Relaxed surfaces of Mg2Ir3Si (R-3m)

Miller indices refer to the conventional cell with roughly a = 5.4 Å, c = 11.3 Å. A slab's termination, or an adsorbate's site, needn't be the most stable one. Unless it was free, the lattice is the bulk crystal's, which may come from another functional.

A (0001) slab (12 Ir, 8 Mg and 4 Si atoms), relaxed in r2SCAN:
24
Lattice="5.3581 0 0 0 9.2806 0 0 0 21.7916" pbc="T T F"
Si 0 9.25 7.275
Mg 2.679 1.507 7.861
Mg 0 6.124 7.87
Ir 0 1.64 8.894
Ir 1.393 3.855 9.007
Ir 3.965 3.855 9.007
Ir 1.403 8.469 8.975
Ir 3.955 8.469 8.975
Ir 2.679 6.155 9.083
Mg 0 6.259 10.522
Mg 2.679 1.481 10.621
Si 0 3.259 10.82
Si 2.679 7.568 10.972
Mg 0 0.066 11.171
Mg 2.679 4.568 11.269
Ir 0 4.673 12.709
Ir 1.276 2.358 12.816
Ir 4.082 2.358 12.816
Ir 1.286 6.972 12.784
Ir 4.072 6.972 12.784
Ir 2.679 9.187 12.897
Mg 0 0.04 13.931
Mg 2.679 4.703 13.922
Si 2.679 1.578 14.516

A (0001) slab with H added as an adsorbate (1 H, 12 Ir, 8 Mg and 4 Si atoms), relaxed in r2SCAN with the first 13 atoms held:
25
Lattice="5.3581 0 0 0 9.2806 0 0 0 21.7916" pbc="T T F"
Si 0 9.25 6.025
Mg 2.679 1.507 6.611
Mg 0 6.124 6.62
Ir 0 1.64 7.644
Ir 1.403 8.469 7.725
Ir 3.955 8.469 7.725
Ir 1.393 3.855 7.757
Ir 3.965 3.855 7.757
Ir 2.679 6.155 7.833
Mg 0 6.259 9.272
Mg 2.679 1.481 9.371
Si 0 3.259 9.57
Si 2.679 7.568 9.722
Mg 5.344 0.032 9.914
Mg 2.704 4.57 10.013
Ir 4.15 2.302 11.501
Ir 0.108 4.661 11.454
Ir 1.363 2.445 11.632
Ir 1.275 6.964 11.56
Ir 4.106 6.999 11.568
Ir 2.761 9.227 11.606
H 2.683 6.86 12.631
Mg 0.127 0.08 12.657
Mg 2.891 4.638 12.671
Si 2.76 1.583 13.268

A (0001) slab with H added as an adsorbate (1 H, 12 Ir, 8 Mg and 4 Si atoms), relaxed in r2SCAN with the first 13 atoms held:
25
Lattice="5.3581 0 0 0 9.2806 0 0 0 21.7916" pbc="T T F"
Si 0 9.25 6.025
Mg 2.679 1.507 6.611
Mg 0 6.124 6.62
Ir 0 1.64 7.644
Ir 1.403 8.469 7.725
Ir 3.955 8.469 7.725
Ir 1.393 3.855 7.757
Ir 3.965 3.855 7.757
Ir 2.679 6.155 7.833
Mg 0 6.259 9.272
Mg 2.679 1.481 9.371
Si 0 3.259 9.57
Si 2.679 7.568 9.722
Mg 0 0.07 9.922
Mg 2.679 4.568 10.016
Ir 1.303 2.388 11.522
Ir 4.055 2.388 11.522
Ir 0 4.63 11.544
Ir 1.297 7.032 11.557
Ir 4.061 7.032 11.557
Ir 2.679 9.199 11.668
H 0 6.105 12.54
Mg 0 0.15 12.681
Mg 2.679 4.739 12.667
Si 2.679 1.6 13.253

A (0001) slab with H added as an adsorbate (1 H, 12 Ir, 8 Mg and 4 Si atoms), relaxed in r2SCAN with the first 13 atoms held:
25
Lattice="5.3581 0 0 0 9.2806 0 0 0 21.7916" pbc="T T F"
Si 0 9.25 6.025
Mg 2.679 1.507 6.611
Mg 0 6.124 6.62
Ir 0 1.64 7.644
Ir 1.403 8.469 7.725
Ir 3.955 8.469 7.725
Ir 1.393 3.855 7.757
Ir 3.965 3.855 7.757
Ir 2.679 6.155 7.833
Mg 0 6.259 9.272
Mg 2.679 1.481 9.371
Si 0 3.259 9.57
Si 2.679 7.568 9.722
Mg 0.051 0.027 9.91
Mg 2.643 4.574 10.02
Ir 1.107 2.238 11.506
Ir 5.243 4.681 11.45
Ir 1.277 6.977 11.533
Ir 4.068 6.985 11.507
Ir 3.956 2.487 11.725
Ir 2.558 9.134 11.801
Mg 5.173 0.03 12.67
Mg 2.52 4.75 12.667
Si 2.518 1.613 13.254
H 2.402 1.747 14.745

A (0001) slab with CO added as an adsorbate (1 C, 12 Ir, 8 Mg, 1 O and 4 Si atoms), relaxed in r2SCAN with the first 13 atoms held:
26
Lattice="5.3581 0 0 0 9.2806 0 0 0 21.7916" pbc="T T F"
Si 0 9.25 6.025
Mg 2.679 1.507 6.611
Mg 0 6.124 6.62
Ir 0 1.64 7.644
Ir 1.403 8.469 7.725
Ir 3.955 8.469 7.725
Ir 1.393 3.855 7.757
Ir 3.965 3.855 7.757
Ir 2.679 6.155 7.833
Mg 0 6.259 9.272
Mg 2.679 1.481 9.371
Si 0 3.259 9.57
Si 2.679 7.568 9.722
Mg 5.332 0.035 9.951
Mg 2.743 4.571 10.103
Ir 0.134 4.697 11.414
Ir 4.134 2.263 11.489
Ir 1.298 6.969 11.544
Ir 4.114 7.06 11.513
Ir 1.344 2.466 11.617
Ir 2.688 9.264 12.103
Mg 0.058 0.143 12.762
Mg 2.946 4.891 12.917
C 2.703 7.396 12.942
Si 2.755 1.909 13.372
O 2.769 6.725 14.014

A (0001) slab with CO added as an adsorbate (1 C, 12 Ir, 8 Mg, 1 O and 4 Si atoms), relaxed in r2SCAN with the first 13 atoms held:
26
Lattice="5.3581 0 0 0 9.2806 0 0 0 21.7916" pbc="T T F"
Si 0 9.25 6.025
Mg 2.679 1.507 6.611
Mg 0 6.124 6.62
Ir 0 1.64 7.644
Ir 1.403 8.469 7.725
Ir 3.955 8.469 7.725
Ir 1.393 3.855 7.757
Ir 3.965 3.855 7.757
Ir 2.679 6.155 7.833
Mg 0 6.259 9.272
Mg 2.679 1.481 9.371
Si 0 3.259 9.57
Si 2.679 7.568 9.722
Mg 5.337 0.049 9.911
Mg 2.777 4.576 10.136
Ir 0.209 4.65 11.414
Ir 4.297 2.184 11.489
Ir 2.754 9.234 11.535
Ir 3.985 6.856 11.621
Ir 1.192 7.013 11.582
Ir 1.463 2.448 11.661
Mg 0.142 0.002 12.676
C 2.536 6.413 12.871
Mg 3.416 4.219 12.997
Si 2.842 1.507 13.261
O 2.545 5.803 13.947

A (0001) slab with CO added as an adsorbate (1 C, 12 Ir, 8 Mg, 1 O and 4 Si atoms), relaxed in r2SCAN with the first 13 atoms held:
26
Lattice="5.3581 0 0 0 9.2806 0 0 0 21.7916" pbc="T T F"
Si 0 9.25 6.025
Mg 2.679 1.507 6.611
Mg 0 6.124 6.62
Ir 0 1.64 7.644
Ir 1.403 8.469 7.725
Ir 3.955 8.469 7.725
Ir 1.393 3.855 7.757
Ir 3.965 3.855 7.757
Ir 2.679 6.155 7.833
Mg 0 6.259 9.272
Mg 2.679 1.481 9.371
Si 0 3.259 9.57
Si 2.679 7.568 9.722
Mg 0 0.052 9.954
Mg 2.679 4.568 10.101
Ir 0 4.685 11.411
Ir 1.263 7.018 11.529
Ir 4.095 7.018 11.529
Ir 1.284 2.361 11.555
Ir 4.074 2.361 11.555
Ir 2.679 9.26 12.104
Mg 0 0.151 12.768
Mg 2.679 4.877 12.901
C 2.679 7.389 12.937
Si 2.679 1.9 13.376
O 2.679 6.712 14.007

A (0001) slab (12 Ir, 8 Mg and 4 Si atoms), relaxed in r2SCAN with the first 13 atoms held:
24
Lattice="5.3581 0 0 0 9.2806 0 0 0 21.7916" pbc="T T F"
Si 0 9.25 6.025
Mg 2.679 1.507 6.611
Mg 0 6.124 6.62
Ir 0 1.64 7.644
Ir 1.403 8.469 7.725
Ir 3.955 8.469 7.725
Ir 1.393 3.855 7.757
Ir 3.965 3.855 7.757
Ir 2.679 6.155 7.833
Mg 0 6.259 9.272
Mg 2.679 1.481 9.371
Si 0 3.259 9.57
Si 2.679 7.568 9.722
Mg 5.337 0.048 9.915
Mg 2.711 4.571 10.023
Ir 4.179 2.267 11.502
Ir 0.107 4.676 11.46
Ir 1.306 6.95 11.525
Ir 4.077 6.972 11.544
Ir 1.369 2.439 11.632
Ir 2.782 9.187 11.655
Mg 0.151 0.024 12.675
Mg 2.85 4.687 12.681
Si 2.771 1.584 13.269

A (0001) slab (12 Ir, 8 Mg and 4 Si atoms), relaxed in HSE06+D4 with the first 13 atoms held:
24
Lattice="5.3581 0 0 0 9.2806 0 0 0 21.7916" pbc="T T F"
Si 0 9.25 6.025
Mg 2.679 1.507 6.611
Mg 0 6.124 6.62
Ir 0 1.64 7.644
Ir 1.403 8.469 7.725
Ir 3.955 8.469 7.725
Ir 1.393 3.855 7.757
Ir 3.965 3.855 7.757
Ir 2.679 6.155 7.833
Mg 0 6.259 9.272
Mg 2.679 1.481 9.371
Si 0 3.259 9.57
Si 2.679 7.568 9.722
Mg 0 0.065 9.884
Mg 2.679 4.556 9.984
Ir 0 4.679 11.422
Ir 1.273 2.355 11.519
Ir 4.085 2.355 11.519
Ir 1.279 6.98 11.485
Ir 4.079 6.98 11.485
Ir 2.679 9.21 11.583
Mg 0 0.033 12.607
Mg 2.679 4.732 12.6
Si 2.679 1.588 13.197

A (0001) slab with H added as an adsorbate (1 H, 12 Ir, 8 Mg and 4 Si atoms), relaxed in HSE06+D4 with the first 13 atoms held:
25
Lattice="5.3581 0 0 0 9.2806 0 0 0 21.7916" pbc="T T F"
Si 0 9.25 6.025
Mg 2.679 1.507 6.611
Mg 0 6.124 6.62
Ir 0 1.64 7.644
Ir 1.403 8.469 7.725
Ir 3.955 8.469 7.725
Ir 1.393 3.855 7.757
Ir 3.965 3.855 7.757
Ir 2.679 6.155 7.833
Mg 0 6.259 9.272
Mg 2.679 1.481 9.371
Si 0 3.259 9.57
Si 2.679 7.568 9.722
Mg 5.346 0.033 9.876
Mg 2.714 4.564 9.978
Ir 4.144 2.288 11.434
Ir 0.152 4.654 11.423
Ir 1.272 6.961 11.512
Ir 4.12 7.016 11.525
Ir 1.382 2.463 11.587
Ir 2.795 9.223 11.574
Mg 0.17 0.102 12.582
Mg 2.971 4.665 12.608
H 2.688 6.898 12.568
Si 2.768 1.587 13.2

A (0001) slab with H added as an adsorbate (1 H, 12 Ir, 8 Mg and 4 Si atoms), relaxed in HSE06+D4 with the first 13 atoms held:
25
Lattice="5.3581 0 0 0 9.2806 0 0 0 21.7916" pbc="T T F"
Si 0 9.25 6.025
Mg 2.679 1.507 6.611
Mg 0 6.124 6.62
Ir 0 1.64 7.644
Ir 1.403 8.469 7.725
Ir 3.955 8.469 7.725
Ir 1.393 3.855 7.757
Ir 3.965 3.855 7.757
Ir 2.679 6.155 7.833
Mg 0 6.259 9.272
Mg 2.679 1.481 9.371
Si 0 3.259 9.57
Si 2.679 7.568 9.722
Mg 0 0.093 9.886
Mg 2.679 4.56 9.98
Ir 1.323 2.428 11.46
Ir 4.035 2.428 11.46
Ir 0 4.636 11.544
Ir 1.268 7.08 11.501
Ir 4.09 7.08 11.501
Ir 2.679 9.213 11.624
H 0 6.108 12.499
Mg 0 0.234 12.606
Mg 2.679 4.859 12.596
Si 2.679 1.616 13.175

A (0001) slab with CO added as an adsorbate (1 C, 12 Ir, 8 Mg, 1 O and 4 Si atoms), relaxed in HSE06+D4 with the first 13 atoms held:
26
Lattice="5.3581 0 0 0 9.2806 0 0 0 21.7916" pbc="T T F"
Si 0 9.25 6.025
Mg 2.679 1.507 6.611
Mg 0 6.124 6.62
Ir 0 1.64 7.644
Ir 1.403 8.469 7.725
Ir 3.955 8.469 7.725
Ir 1.393 3.855 7.757
Ir 3.965 3.855 7.757
Ir 2.679 6.155 7.833
Mg 0 6.259 9.272
Mg 2.679 1.481 9.371
Si 0 3.259 9.57
Si 2.679 7.568 9.722
Mg 5.328 0.054 9.876
Mg 2.801 4.565 10.104
Ir 4.293 2.181 11.431
Ir 0.256 4.648 11.381
Ir 1.184 7.026 11.521
Ir 2.783 9.226 11.509
Ir 1.466 2.443 11.594
Ir 3.963 6.824 11.568
Mg 0.174 0.01 12.6
C 2.504 6.342 12.776
Mg 3.523 4.21 12.95
Si 2.83 1.514 13.185
O 2.504 5.729 13.842

A (0001) slab (24 Ir, 16 Mg and 8 Si atoms), relaxed in r2SCAN:
48
Lattice="5.3581 0 0 0 9.2806 0 0 0 29.2632" pbc="T T F"
Si 0 9.249 7.223
Mg 2.679 1.464 7.753
Mg 0 6.085 7.898
Ir 0 1.66 8.812
Ir 1.371 8.453 8.952
Ir 3.987 8.453 8.952
Ir 1.405 3.845 9.07
Ir 3.954 3.845 9.07
Ir 2.679 6.155 9.113
Mg 2.679 1.525 10.451
Mg 0 6.219 10.568
Si 0 3.181 10.856
Si 2.679 7.659 10.921
Mg 0 0.056 11.212
Mg 2.679 4.605 11.394
Ir 2.679 0.008 12.711
Ir 1.32 2.31 12.724
Ir 4.038 2.31 12.724
Ir 0 4.638 12.81
Ir 1.345 6.973 12.834
Ir 4.013 6.973 12.834
Mg 0 9.249 14.091
Mg 2.679 4.676 14.177
Si 2.679 1.553 14.579
Si 0 6.181 14.684
Mg 0 3.058 15.086
Mg 2.679 7.765 15.173
Ir 1.334 0.761 16.429
Ir 4.025 0.761 16.429
Ir 2.679 3.095 16.453
Ir 1.359 5.424 16.539
Ir 3.999 5.424 16.539
Ir 0 7.726 16.552
Mg 0 3.129 17.869
Mg 2.679 7.677 18.051
Si 0 0.075 18.343
Si 2.679 4.553 18.407
Mg 2.679 1.515 18.696
Mg 0 6.209 18.812
Ir 0 1.579 20.151
Ir 1.275 3.889 20.194
Ir 4.084 3.889 20.194
Ir 1.308 8.561 20.311
Ir 4.05 8.561 20.311
Ir 2.679 6.074 20.451
Mg 2.679 1.649 21.365
Mg 0 6.27 21.51
Si 2.679 7.765 22.041

A (0001) slab (12 Ir, 8 Mg and 4 Si atoms), relaxed in r2SCAN with the first 10 atoms held:
24
Lattice="5.3581 0 0 -2.6791 4.6403 0 0 0 28.7951" pbc="T T F"
Mg 0 0 11.364
Ir 2.679 0 12.764
Ir -1.34 2.32 12.764
Ir 1.34 2.32 12.764
Mg 0 0 14.163
Si 2.679 1.547 14.632
Mg 0 3.094 15.1
Ir 1.34 0.773 16.5
Ir 4.019 0.773 16.5
Ir 2.679 3.094 16.5
Si 0 0 7.269
Mg 2.679 1.547 7.785
Ir 0 1.581 8.997
Ir -1.31 3.85 8.997
Ir 1.31 3.85 8.997
Mg 2.679 1.547 10.484
Si 0 3.094 10.922
Mg 0 3.094 17.912
Si 0 0 18.424
Mg 2.679 1.547 18.74
Ir 0 1.571 20.226
Ir -1.319 3.855 20.226
Ir 1.319 3.855 20.226
Mg 2.679 1.547 21.381

A (01-12) slab (24 Ir, 16 Mg and 8 Si atoms), relaxed in r2SCAN:
48
Lattice="4.8504 0 0 0 10.7163 0 0 0 28.616" pbc="T T F"
Si 0.069 0 7.291
Ir 2.361 0 7.284
Mg 1.524 2.557 8.136
Mg 1.524 8.159 8.136
Ir 3.93 1.426 8.889
Ir 3.93 9.291 8.889
Ir 3.855 4.112 9.058
Ir 3.855 6.604 9.058
Mg 1.579 5.358 9.844
Mg 1.678 0 9.871
Ir 0.542 2.738 10.709
Si 2.949 2.75 10.743
Ir 0.542 7.978 10.709
Si 2.949 7.967 10.743
Mg 4.302 0 11.556
Mg 4.309 5.358 11.695
Ir 2 1.338 12.464
Ir 2 9.379 12.464
Ir 2.01 4.024 12.57
Ir 2.01 6.693 12.57
Mg 4.565 2.66 13.405
Mg 4.565 8.057 13.405
Si 1.059 0 14.237
Ir 3.493 0 14.241
Si 1.079 5.358 14.379
Ir 3.495 5.358 14.374
Mg 2.423 2.699 15.211
Mg 2.423 8.018 15.211
Ir 0.127 1.335 16.046
Ir 0.127 9.382 16.046
Ir 0.137 4.021 16.152
Ir 0.137 6.696 16.152
Mg 2.678 0 16.92
Mg 2.686 5.358 17.06
Ir 1.596 2.62 17.907
Si 4.039 2.608 17.873
Ir 1.596 8.097 17.907
Si 4.039 8.108 17.873
Mg 0.459 5.358 18.745
Mg 0.559 0 18.772
Ir 3.133 1.246 19.558
Ir 3.133 9.47 19.558
Ir 3.058 3.932 19.727
Ir 3.058 6.784 19.727
Mg 0.614 2.801 20.48
Mg 0.614 7.915 20.48
Si 2.068 5.358 21.325
Ir 4.627 5.358 21.332

A (10-11) slab (24 Ir, 16 Mg and 8 Si atoms), relaxed in r2SCAN:
48
Lattice="4.8504 0 0 -1.0687 8.9333 0 0 0 31.4694" pbc="T T F"
Ir 2.987 5.185 7.285
Mg 0.367 3.577 7.86
Mg 2.345 7.834 8.128
Ir 2.771 3.414 9.051
Si 1.865 1.294 9.228
Si 3.989 5.816 9.208
Ir 4.353 1.215 9.348
Ir -0.055 8.04 9.424
Ir 1.462 5.6 9.506
Mg 0.264 3.394 10.919
Mg 2.16 7.794 11.119
Ir 2.916 1.804 11.387
Ir -0.183 6.365 11.484
Mg 0.577 0.361 12.016
Mg 2.406 4.831 12.037
Si 3.791 2.522 13.549
Ir 1.381 2.581 13.48
Ir 2.847 0.309 13.611
Ir -0.138 4.748 13.582
Si 0.773 7.008 13.627
Ir 3.213 6.968 13.694
Mg 0.258 0.178 15.25
Mg 2.176 4.663 15.178
Ir -0.031 3.025 15.701
Ir 1.676 7.706 15.769
Mg 2.455 1.619 16.22
Mg -0.532 6.068 16.291
Si 0.872 3.723 17.842
Ir 3.281 3.763 17.775
Ir -0.134 1.489 17.859
Ir 1.782 5.983 17.887
Si 2.704 8.209 17.92
Ir 0.263 8.15 17.989
Mg 4.088 5.9 19.432
Mg 2.136 1.437 19.454
Ir 1.828 4.366 19.985
Ir 3.578 8.927 20.083
Mg 4.335 2.937 20.35
Mg 1.38 7.337 20.55
Ir 1.699 2.691 22.045
Ir 0.183 5.131 21.963
Ir 3.211 0.582 22.122
Si 0.848 0.503 22.241
Si 2.506 4.915 22.262
Ir 3.723 7.317 22.418
Mg 4.149 2.897 23.341
Mg 1.277 7.154 23.609
Ir 3.508 5.546 24.184

A (01-15) slab (36 Ir, 24 Mg and 12 Si atoms), relaxed in r2SCAN:
72
Lattice="8.997 0 0 -3.191 10.2302 0 0 0 26.4301" pbc="T T F"
Ir 1.441 3.307 7.353
Mg 6.142 1.786 7.99
Mg 4.347 6.918 8.103
Si 3.417 3.914 8.184
Si 2.069 9.021 8.162
Ir -0.038 1.415 8.338
Ir -0.919 3.887 8.32
Ir -2.484 8.974 8.332
Ir -1.823 6.535 8.436
Mg 2.673 0.968 8.461
Mg 1.06 5.86 8.459
Ir 5.627 4.476 8.706
Ir 4.165 9.653 8.998
Mg -0.394 8.284 9.921
Ir 4.87 0.191 9.988
Mg 1.142 3.149 10.043
Ir 4.336 2.721 10.104
Ir 2.504 7.758 10.098
Si 0.515 0.138 10.222
Si -1.138 5.235 10.219
Ir 3.336 5.238 10.18
Mg 7.219 2.203 10.474
Mg 5.55 7.445 10.517
Ir 0.972 5.848 11.247
Ir 2.63 0.729 11.265
Mg 5.402 4.518 11.908
Mg 3.748 9.626 11.878
Si 4.704 1.533 12.139
Ir -1.485 6.542 12.208
Si 3.074 6.594 12.183
Ir 0.164 1.395 12.256
Ir -0.646 4.01 12.256
Ir -2.114 9.137 12.289
Mg 0.743 8.588 12.412
Mg 2.393 3.503 12.453
Ir 6.781 2.038 13.202
Ir 5.141 7.294 13.228
Mg 2.182 0.744 14.018
Mg 0.533 5.828 13.977
Ir 5.039 0.195 14.141
Si -0.149 2.737 14.247
Ir 4.411 2.79 14.222
Ir 3.571 5.322 14.174
Ir 2.761 7.936 14.174
Si -1.779 7.798 14.291
Mg 6.521 4.814 14.522
Mg 4.984 9.936 14.552
Ir 1.954 3.484 15.183
Ir 0.296 8.602 15.166
Mg 6.372 1.886 15.913
Mg 4.704 7.128 15.956
Si 4.063 4.097 16.211
Si 2.41 9.194 16.208
Ir 0.421 1.574 16.332
Ir -0.411 4.093 16.25
Ir -1.41 6.61 16.326
Mg 1.783 6.183 16.387
Ir -1.945 9.141 16.442
Mg 3.319 1.048 16.509
Ir 4.566 9.909 17.432
Ir 6.295 4.855 17.724
Ir 4.748 2.796 17.994
Mg 1.865 3.472 17.971
Mg 0.252 8.363 17.969
Ir 5.409 0.358 18.098
Ir 3.844 5.445 18.11
Ir 2.963 7.916 18.092
Si -0.492 5.418 18.246
Si 0.856 0.311 18.268
Mg 7.575 2.414 18.327
Mg 5.78 7.546 18.44
Ir 1.484 6.025 19.077

A (11-23) slab (30 Ir, 20 Mg and 10 Si atoms), relaxed in r2SCAN:
60
Lattice="8.997 0 0 2.0388 9.4841 0 0 0 25.2056" pbc="T T F"
Ir 3.052 5.216 7.493
Mg 7.483 3.888 8.02
Mg 8.544 8.446 8.092
Si 4.391 1.049 8.236
Ir 8.984 0.917 8.346
Ir 4.626 3.417 8.259
Si 5.092 5.945 8.252
Ir 9.771 5.75 8.389
Ir 5.607 8.397 8.373
Mg 1.798 2.878 8.565
Mg 2.727 7.668 8.639
Ir 6.554 1.573 9.008
Ir 7.257 6.352 9.154
Mg 1.917 0.159 10.216
Mg 2.9 4.915 10.212
Ir 4.031 2.065 10.408
Si 8.551 2.055 10.354
Ir 8.834 4.428 10.394
Si 9.331 6.846 10.44
Ir 4.913 6.864 10.47
Ir 9.857 9.224 10.469
Mg 5.982 3.973 10.634
Mg 6.899 8.737 10.736
Ir 1.616 2.657 11.437
Ir 2.464 7.311 11.557
Mg 6.128 1.201 12.295
Mg 7.123 5.879 12.347
Ir 3.125 0.716 12.603
Ir 8.265 3.001 12.629
Si 3.743 3.059 12.559
Ir 4.144 5.458 12.603
Si 4.544 7.856 12.647
Ir 9.02 7.915 12.577
Mg 0.122 0.23 12.911
Mg 1.165 5.036 12.859
Ir 5.824 3.605 13.649
Ir 6.672 8.258 13.769
Mg 1.389 2.178 14.469
Mg 2.306 6.943 14.572
Ir 7.428 1.692 14.736
Ir 3.375 4.052 14.736
Si 7.954 4.07 14.765
Ir 8.451 6.488 14.812
Ir 4.257 8.851 14.797
Si 8.733 8.861 14.851
Mg 4.332 1.272 14.989
Mg 5.388 6 14.993
Ir 1.031 4.564 16.051
Ir 10.731 9.343 16.197
Mg 5.561 3.248 16.567
Mg 6.49 8.038 16.641
Ir 2.681 2.518 16.833
Ir 7.514 5.166 16.816
Ir 6.262 0.514 16.859
Ir 3.662 7.499 16.946
Si 1.858 0.383 16.969
Si 3.196 4.971 16.953
Mg 8.741 2.469 17.114
Mg 9.802 7.027 17.186
Ir 5.236 5.699 17.713

A (20-25) slab (42 Ir, 28 Mg and 14 Si atoms), relaxed in r2SCAN:
84
Lattice="10.7163 0 0 -2.6791 10.7535 0 0 0 25.6044" pbc="T T F"
Si -0.007 0.238 7.158
Mg 5.374 4.195 7.636
Mg -0.018 4.107 7.653
Ir 1.433 1.839 8.08
Ir 9.245 1.823 8.079
Ir 3.992 1.874 8.14
Ir -0.029 7.291 8.064
Ir 5.32 7.295 8.088
Ir 6.699 1.889 8.196
Mg -0.031 9.909 8.604
Mg 5.265 9.922 8.613
Si 2.733 3.701 8.821
Si 7.984 3.688 8.901
Mg 7.991 7.985 8.953
Mg 2.61 8.052 8.965
Ir 3.959 5.619 9.428
Ir 10.688 0.029 9.485
Ir 5.317 0.173 9.495
Ir -1.384 5.575 9.478
Ir 1.276 5.535 9.602
Ir 6.635 5.527 9.664
Mg -0.043 2.793 10.259
Mg 5.297 2.905 10.289
Si -0.018 7.447 10.362
Si 5.347 7.454 10.391
Mg 2.648 1.141 10.609
Mg 8.026 1.146 10.627
Ir 2.545 3.942 11.205
Ir -1.353 9.273 11.185
Ir 1.321 9.273 11.206
Ir 3.979 9.256 11.196
Ir 6.656 9.319 11.179
Ir 8.071 3.954 11.279
Mg 2.676 6.616 11.802
Mg 8.044 6.65 11.807
Si 5.338 0.423 11.872
Si -0.002 0.368 11.995
Mg -0.037 4.879 12.17
Mg 5.381 4.894 12.205
Ir 1.34 2.225 12.802
Ir 6.698 2.225 12.802
Ir 9.365 2.194 12.834
Ir 4.03 2.256 12.771
Ir 0 7.602 12.802
Ir 5.358 7.602 12.802
Mg 0.037 10.324 13.434
Mg 5.335 10.309 13.399
Si 2.681 4.082 13.609
Si 8.058 4.027 13.732
Mg 2.673 8.553 13.798
Mg 8.04 8.587 13.803
Ir 5.325 0.496 14.325
Ir 0.134 0.508 14.399
Ir -1.321 5.93 14.398
Ir 1.353 5.93 14.419
Ir 4.06 5.884 14.425
Ir 6.737 5.947 14.409
Mg 0.031 3.309 14.995
Mg 5.369 3.304 14.977
Si 5.37 7.749 15.214
Si 0.018 7.756 15.243
Mg 8.099 1.544 15.315
Mg 2.722 1.657 15.345
Ir 4.081 9.676 15.941
Ir -1.276 9.668 16.002
Ir 8.079 4.277 16.11
Ir 2.707 4.42 16.12
Ir 1.384 9.628 16.127
Ir 6.757 9.584 16.176
Mg 8.106 7.151 16.639
Si 5.411 0.762 16.704
Mg 2.726 7.218 16.651
Si -0.054 0.748 16.784
Mg 0.031 5.295 17.001
Mg 5.451 5.282 16.991
Ir 6.696 2.561 17.409
Ir 1.246 2.611 17.525
Ir 4.15 2.627 17.526
Ir 9.403 2.576 17.464
Ir 0.029 7.912 17.541
Ir 5.397 7.909 17.517
Mg 2.697 0.343 17.951
Mg 8.021 0.255 17.968
Si 2.686 4.212 18.446

A (11-20) slab (60 Ir, 40 Mg and 20 Si atoms), relaxed in r2SCAN with the first 48 atoms held:
120
Lattice="9.2806 0 0 3.0935 14.9432 0 0 0 26.3758" pbc="T T F"
Ir 3.867 1.868 11.179
Ir 8.507 1.868 11.179
Ir 2.32 5.604 11.179
Ir 6.96 5.604 11.179
Ir 5.414 9.34 11.179
Ir 10.054 9.34 11.179
Ir 3.867 13.075 11.179
Ir 8.507 13.075 11.179
Si 0 0 12.518
Mg 6.187 0.468 12.518
Ir 1.547 1.868 12.518
Mg 6.187 3.268 12.518
Si 3.094 3.736 12.518
Mg 9.281 4.204 12.518
Ir 4.64 5.604 12.518
Mg 9.281 7.003 12.518
Si 6.187 7.472 12.518
Mg 3.094 7.94 12.518
Ir 7.734 9.34 12.518
Mg 3.094 10.739 12.518
Si 9.281 11.207 12.518
Mg 6.187 11.676 12.518
Ir 10.827 13.075 12.518
Mg 6.187 14.475 12.518
Ir 3.867 1.868 13.858
Ir 8.507 1.868 13.858
Ir 2.32 5.604 13.858
Ir 6.96 5.604 13.858
Ir 5.414 9.34 13.858
Ir 10.054 9.34 13.858
Ir 3.867 13.075 13.858
Ir 8.507 13.075 13.858
Si 4.64 0 15.197
Mg 1.547 0.468 15.197
Ir 6.187 1.868 15.197
Mg 1.547 3.268 15.197
Si 7.734 3.736 15.197
Mg 4.64 4.204 15.197
Ir 9.281 5.604 15.197
Mg 4.64 7.003 15.197
Si 1.547 7.472 15.197
Mg 7.734 7.94 15.197
Ir 3.094 9.34 15.197
Mg 7.734 10.739 15.197
Si 4.64 11.207 15.197
Mg 10.827 11.676 15.197
Ir 6.187 13.075 15.197
Mg 10.827 14.475 15.197
Si 9.279 0.002 7.277
Si 3.093 3.736 7.278
Si 6.187 7.472 7.278
Si 9.282 11.206 7.277
Ir 1.547 1.868 7.396
Ir 4.64 5.604 7.397
Ir 7.733 9.339 7.396
Ir 10.827 13.075 7.393
Mg 6.249 0.424 7.519
Mg 6.126 3.313 7.519
Mg 9.345 4.159 7.517
Mg 9.217 7.049 7.517
Mg 3.155 7.894 7.519
Mg 3.031 10.784 7.519
Mg 6.251 11.631 7.521
Mg 6.124 14.52 7.521
Ir 3.928 1.884 8.445
Ir 8.45 1.854 8.449
Ir 2.26 5.586 8.449
Ir 7.021 5.621 8.449
Ir 5.352 9.323 8.445
Ir 10.112 9.353 8.449
Ir 3.919 13.094 8.454
Ir 8.455 13.057 8.454
Si 4.64 -0.001 9.885
Si 7.732 3.736 9.885
Mg 4.608 4.209 9.95
Mg 4.672 6.998 9.95
Si 1.548 7.471 9.885
Si 4.641 11.208 9.885
Mg 1.516 0.475 9.952
Ir 6.186 1.869 9.962
Mg 1.579 3.261 9.951
Ir 9.281 5.604 9.96
Mg 7.701 7.946 9.951
Ir 3.095 9.338 9.962
Mg 7.765 10.733 9.952
Mg 10.796 11.682 9.952
Ir 6.187 13.075 9.96
Mg 10.859 14.469 9.952
Ir 3.839 1.789 16.548
Ir 8.68 1.929 16.479
Ir 2.368 5.622 16.522
Ir 6.913 5.586 16.522
Ir 9.882 9.278 16.479
Ir 5.441 9.418 16.548
Ir 3.82 12.954 16.558
Ir 8.554 13.197 16.558
Mg 6.059 3.261 17.438
Mg 3.221 7.946 17.438
Mg 9.405 4.27 17.738
Mg 9.156 6.938 17.738
Mg 6.453 11.597 17.734
Ir 10.827 13.075 17.656
Mg 5.921 14.554 17.734
Ir 4.64 5.604 17.82
Mg 6.29 0.478 17.909
Mg 2.991 10.73 17.909
Ir 9.212 0.041 18.049
Ir 1.605 2.089 18.03
Ir 7.675 9.119 18.03
Ir 9.349 11.166 18.049
Si 2.971 3.976 18.586
Si 6.31 7.232 18.586
Ir 4.218 2.098 19.003
Ir 5.062 9.109 19.003
Si 8.564 1.983 19.11
Ir 7.065 5.09 19.061
Ir 2.216 6.118 19.061
Si 9.997 9.225 19.11
Ir 6.579 2.753 19.829
Ir 2.702 8.455 19.829
